Relaxed point defects in HfRhGe2 (Pbam)

Each is one defect in a periodic cell, named by the atoms that it adds and removes. Nearby atoms may have rearranged, and its site needn't be the most stable one. Unless it was free, the lattice is the bulk crystal's, which may come from another functional.

Sb in place of one Hf atom (Ge48Hf23Rh24Sb), relaxed in r2SCAN:
96
Lattice="9.283 0 7.9871 0 -10.4857 -7.9871 18.566 -20.9715 -15.9743" pbc="T T T"
Ge 19.964 -29.494 -21.136
Ge 18.137 -27.38 -19.931
Rh 22.329 -28.873 -18
Hf 24.771 -30.958 -17.938
Hf 20.142 -26.715 -17.923
Hf 16.988 -25.713 -17.917
Ge 26.571 -30.39 -15.973
Hf 24.76 -28.117 -15.973
Ge 21.976 -27.289 -15.973
Ge 18.945 -25.01 -15.973
Hf 17.037 -22.864 -15.973
Ge 14.298 -22.153 -15.973
Rh 23.202 -26.203 -14.015
Rh 18.542 -20.985 -13.99
Hf 15.488 -20.472 -14.009
Rh 26.903 -28.755 -13.919
Rh 19.46 -23.668 -13.921
Rh 13.046 -18.388 -13.947
Ge 21.761 -24.296 -13.193
Ge 17.112 -22.886 -13.188
Ge 10.734 -19.04 -13.231
Ge 15.35 -17.626 -13.182
Ge 24.497 -25.219 -11.987
Ge 23.608 -22.133 -11.965
Ge 19.855 -21.95 -11.989
Ge 17.297 -19.97 -11.996
Ge 13.496 -19.783 -11.962
Ge 8.854 -16.894 -12.016
Ge 12.636 -16.714 -11.982
Ge 21.77 -24.283 -10.772
Ge 15.356 -17.651 -10.762
Ge 20.017 -19.04 -10.729
Rh 24.124 -23.543 -9.984
Rh 18.571 -20.971 -9.987
Hf 15.526 -20.488 -9.98
Rh 12.985 -18.393 -9.959
Rh 17.626 -18.312 -9.969
Rh 13.925 -15.72 -10.009
Rh 10.218 -13.137 -9.992
Hf 21.629 -21.457 -9.93
Hf 10.861 -16.197 -9.919
Hf 7.704 -15.226 -9.928
Ge 17.336 -19.931 -7.986
Ge 22.829 -19.751 -7.986
Hf 20.08 -19.061 -7.986
Hf 15.456 -17.597 -7.986
Ge 18.194 -16.92 -7.986
Ge 12.741 -16.696 -7.986
Ge 15.145 -14.675 -7.986
Ge 9.638 -14.505 -7.986
Hf 12.404 -13.789 -7.986
Hf 7.776 -12.37 -7.986
Ge 5.034 -11.718 -7.986
Ge 10.509 -11.526 -7.986
Rh 17.626 -18.312 -6.003
Hf 20.142 -16.23 -6.036
Rh 13.925 -15.72 -5.963
Hf 16.988 -15.228 -6.042
Rh 10.218 -13.137 -5.98
Rh 14.841 -13.058 -5.988
Hf 12.346 -10.971 -6.042
Rh 9.288 -10.485 -5.985
Hf 6.243 -10.003 -5.992
Rh 3.702 -7.907 -6.014
Ge 12.487 -13.797 -5.2
Ge 7.85 -12.42 -5.204
Ge 6.073 -7.166 -5.21
Ge 15.214 -14.734 -3.986
Ge 18.981 -14.568 -3.957
Ge 14.325 -11.648 -4.007
Ge 10.571 -11.464 -3.983
Ge 8.014 -9.485 -3.977
Ge 4.213 -9.298 -4.011
Ge 3.353 -6.228 -3.991
Ge 12.478 -13.81 -2.779
Ge 17.133 -12.419 -2.781
Ge 10.681 -8.523 -2.823
Ge 6.067 -7.141 -2.791
Rh 8.337 -7.783 -2.054
Rh 0.894 -2.697 -2.052
Rh 14.834 -13.052 -2.032
Rh 9.258 -10.499 -1.982
Rh 4.636 -5.231 -1.957
Hf 12.351 -10.99 -1.946
Ge 13.774 -9.305 0.001
Sb 11.073 -8.874 0.001
Ge 8.94 -6.457 0.001
Ge 5.878 -4.174 0.001
Hf 3.138 -3.353 0.001
Ge 1.203 -1.221 0.001
Hf 10.861 -5.711 1.934
Hf 7.704 -4.74 1.943
Hf 3.068 -0.505 1.948
Rh 5.55 -2.566 2.034
Ge 9.698 -4.083 3.959
Ge 7.829 -1.915 5.203

Sb in place of one Rh atom (Ge48Hf24Rh23Sb), relaxed in r2SCAN:
96
Lattice="9.283 0 7.9871 0 -10.4857 -7.9871 18.566 -20.9715 -15.9743" pbc="T T T"
Ge 18.137 -27.363 -19.955
Hf 24.768 -30.967 -17.963
Rh 22.286 -28.873 -18
Hf 20.138 -26.726 -17.942
Hf 16.998 -25.703 -17.914
Ge 26.565 -30.252 -16.068
Hf 24.703 -28.082 -15.975
Ge 21.968 -27.282 -15.976
Ge 18.956 -25.027 -15.988
Ge 14.31 -22.164 -15.998
Hf 17.052 -22.848 -15.945
Rh 23.207 -26.214 -13.972
Hf 15.518 -20.52 -14.008
Rh 13.027 -18.399 -13.971
Rh 26.949 -28.762 -13.949
Rh 19.466 -23.667 -13.949
Sb 18.566 -20.971 -13.948
Ge 21.766 -24.303 -13.196
Ge 10.728 -19.041 -13.185
Ge 15.366 -17.64 -13.196
Ge 16.976 -23.171 -13.147
Ge 24.491 -25.218 -11.976
Ge 23.622 -22.144 -11.996
Ge 13.51 -19.799 -11.996
Ge 8.871 -16.896 -12.021
Ge 12.641 -16.725 -11.976
Ge 19.957 -22.132 -11.887
Ge 17.175 -19.811 -11.887
Ge 21.772 -24.312 -10.762
Ge 20.01 -19.084 -10.761
Ge 15.36 -17.631 -10.762
Rh 18.566 -20.971 -10.056
Rh 24.106 -23.548 -10.027
Rh 13.026 -18.395 -10.027
Rh 17.644 -18.281 -9.969
Hf 7.711 -15.217 -9.954
Rh 10.205 -13.176 -9.969
Hf 21.656 -21.453 -9.899
Hf 10.851 -16.239 -9.927
Rh 13.924 -15.729 -9.938
Ge 17.347 -19.935 -7.998
Ge 22.848 -19.759 -7.988
Hf 20.082 -19.073 -7.979
Hf 15.44 -17.626 -7.979
Ge 18.203 -16.93 -7.977
Ge 12.684 -16.801 -7.986
Ge 15.165 -14.656 -7.986
Ge 9.646 -14.527 -7.977
Hf 12.408 -13.831 -7.979
Hf 7.767 -12.384 -7.979
Ge 5.001 -11.698 -7.988
Ge 10.502 -11.522 -7.998
Hf 16.979 -15.285 -6.061
Rh 17.624 -18.331 -5.996
Hf 20.143 -16.246 -6.031
Rh 13.924 -15.729 -5.985
Rh 10.225 -13.126 -5.996
Rh 14.69 -13.067 -6.009
Hf 12.346 -10.964 -6.045
Rh 9.283 -10.486 -5.973
Hf 6.22 -10.008 -6.045
Rh 3.875 -7.905 -6.009
Ge 12.452 -13.823 -5.186
Ge 7.838 -12.416 -5.198
Ge 1.59 -8.287 -5.16
Ge 6.114 -7.148 -5.186
Ge 15.197 -14.756 -4.006
Ge 18.995 -14.58 -3.981
Ge 14.306 -11.662 -3.996
Ge 10.558 -11.468 -3.988
Ge 8.008 -9.503 -3.988
Ge 4.26 -9.31 -3.996
Ge 3.369 -6.215 -4.006
Ge 12.487 -13.801 -2.771
Ge 17.122 -12.374 -2.774
Ge 10.729 -8.577 -2.767
Ge 6.079 -7.17 -2.771
Rh 8.386 -7.781 -2.07
Rh 14.846 -13.07 -2.025
Hf 12.364 -10.976 -1.988
Rh 4.641 -5.243 -1.967
Rh 9.283 -10.486 -1.919
Hf 15.476 -10.004 -1.912
Ge 1.283 -1.205 -0.094
Ge 13.539 -9.293 -0.024
Hf 10.797 -8.609 0.029
Ge 8.893 -6.43 -0.014
Ge 5.881 -4.175 -0.001
Hf 3.146 -3.375 -0.001
Hf 10.87 -5.687 1.927
Hf 7.706 -4.725 1.956
Rh 5.539 -2.572 2.003
Hf 3.048 -0.451 1.966
Ge 9.695 -4.075 3.953
Ge 7.837 -1.909 5.22
Rh 10.18 -2.705 5.917

Sb in place of one Ge atom (Ge47Hf24Rh24Sb), relaxed in r2SCAN:
96
Lattice="9.283 0 7.9871 0 -10.4857 -7.9871 18.566 -20.9715 -15.9743" pbc="T T T"
Ge 20.011 -29.537 -21.175
Ge 18.149 -27.4 -19.967
Rh 22.287 -28.871 -17.99
Hf 24.785 -30.954 -17.934
Hf 20.139 -26.714 -17.924
Hf 16.995 -25.717 -17.928
Ge 26.604 -30.389 -15.96
Hf 24.725 -28.115 -15.973
Ge 21.969 -27.267 -15.972
Ge 18.944 -25.021 -15.954
Hf 17.057 -22.881 -15.966
Ge 14.326 -22.172 -15.987
Hf 12.4 -21.455 -14.099
Rh 26.934 -28.793 -13.961
Rh 23.209 -26.226 -13.991
Rh 19.495 -23.629 -13.956
Rh 18.571 -20.97 -13.984
Hf 15.503 -20.472 -14.018
Rh 13.001 -18.403 -13.96
Ge 21.765 -24.303 -13.188
Ge 17.127 -22.889 -13.19
Ge 10.717 -19.029 -13.2
Ge 15.368 -17.649 -13.191
Ge 24.493 -25.232 -11.98
Ge 23.613 -22.15 -11.98
Ge 19.861 -21.96 -11.98
Ge 17.286 -19.979 -11.98
Ge 13.542 -19.79 -11.98
Ge 8.883 -16.894 -11.98
Ge 12.638 -16.723 -11.98
Ge 21.765 -24.303 -10.772
Ge 20.011 -19.051 -10.771
Ge 15.368 -17.649 -10.768
Rh 24.102 -23.562 -9.999
Rh 18.57 -20.971 -9.975
Rh 13.001 -18.402 -9.999
Rh 17.651 -18.308 -9.998
Rh 13.925 -15.74 -9.969
Rh 10.212 -13.144 -10.004
Hf 21.643 -21.461 -9.945
Hf 15.502 -20.472 -9.942
Hf 10.858 -16.219 -9.94
Hf 7.711 -15.227 -9.939
Ge 17.321 -19.903 -8
Ge 22.846 -19.758 -8.001
Hf 20.086 -19.063 -7.999
Hf 15.442 -17.629 -7.987
Ge 18.189 -16.93 -7.99
Ge 12.686 -16.781 -7.988
Ge 15.166 -14.674 -7.99
Ge 9.661 -14.535 -8.006
Hf 12.415 -13.822 -7.997
Hf 7.774 -12.395 -7.993
Ge 5.043 -11.687 -7.972
Ge 10.523 -11.543 -7.995
Rh 9.254 -10.469 -6.059
Rh 17.643 -18.29 -5.971
Hf 20.141 -16.219 -6.032
Rh 13.932 -15.728 -6.015
Hf 16.994 -15.226 -6.034
Rh 10.215 -13.19 -6.001
Rh 14.841 -13.061 -5.973
Hf 6.219 -9.983 -6.025
Rh 3.721 -7.9 -5.969
Ge 12.498 -13.821 -5.211
Ge 7.817 -12.409 -5.213
Ge 6.082 -7.154 -5.203
Ge 15.213 -14.74 -3.993
Ge 18.971 -14.545 -3.993
Ge 14.345 -11.659 -3.993
Sb 10.583 -11.464 -3.993
Ge 7.98 -9.459 -3.993
Ge 4.246 -9.306 -3.993
Ge 3.359 -6.226 -3.993
Ge 12.498 -13.821 -2.775
Ge 17.127 -12.403 -2.782
Ge 10.717 -8.544 -2.772
Ge 6.083 -7.154 -2.782
Rh 14.841 -13.061 -2.013
Rh 8.361 -7.804 -2.015
Rh 4.649 -5.242 -1.971
Rh 0.932 -2.705 -1.986
Hf 12.4 -10.97 -1.874
Rh 9.254 -10.47 -1.926
Ge 13.562 -9.272 0.016
Hf 10.803 -8.577 0.013
Ge 8.906 -6.444 0.004
Ge 5.883 -4.188 0.005
Hf 3.132 -3.336 0.012
Ge 1.241 -1.058 0.01
Hf 10.857 -5.742 1.952
Hf 7.712 -4.745 1.955
Rh 5.537 -2.59 2.014
Hf 3.077 -0.49 1.96
Ge 9.684 -4.091 3.994
Ge 7.817 -1.923 5.215
